Relaxed surfaces of Si26BNC24 (Pm)

Miller indices refer to the conventional cell with roughly a = 4.4 Å, b = 3.1 Å, c = 40.1 Å, beta = 90.0°. A slab's termination, or an adsorbate's site, needn't be the most stable one. Unless it was free, the lattice is the bulk crystal's, which may come from another functional.

A (001) slab (1 B, 24 C, 1 N and 26 Si atoms), relaxed in r2SCAN with the first 40 atoms held:
52
Lattice="3.085 0 0 0 4.3573 0 0 0 52.4244" pbc="T T F"
C 1.543 3.264 11.701
Si 0 4.344 11.678
C 0 1.085 13.221
Si 1.543 2.173 13.226
C 1.543 3.262 14.77
Si 0 4.35 14.76
C 0 1.084 16.305
Si 1.543 2.173 16.304
C 1.543 3.263 17.848
Si 0 4.351 17.842
C 0 1.085 19.386
Si 1.543 2.173 19.383
C 1.543 3.263 20.927
Si 0 4.352 20.922
C 0 1.085 22.467
Si 1.543 2.174 22.463
C 1.543 3.264 24.007
Si 0 4.352 24.003
C 0 1.085 25.547
Si 1.543 2.174 25.543
C 1.543 3.264 27.087
Si 0 4.353 27.083
C 0 1.085 28.628
Si 1.543 2.174 28.623
C 1.543 3.264 30.168
Si 0 4.353 30.163
C 0 1.086 31.708
Si 1.543 2.174 31.703
C 1.543 3.265 33.248
Si 0 4.353 33.243
C 0 1.086 34.788
Si 1.543 2.175 34.783
C 1.543 3.265 36.328
Si 0 4.353 36.323
C 0 1.086 37.869
Si 1.543 2.175 37.862
C 1.543 3.265 39.407
Si 0 4.353 39.403
Si 1.543 2.176 40.939
C 0 1.087 40.951
N 0 1.112 7.046
Si 1.543 1.906 7.246
B 1.543 3.299 8.492
Si 0 0.029 8.588
C 0 1.086 10.156
Si 1.543 2.16 10.163
C 1.543 3.251 42.485
Si 0 4.341 42.473
C 0 1.11 44.041
Si 1.543 2.174 44.078
Si 0 4.141 45.321
C 1.543 3.297 45.549
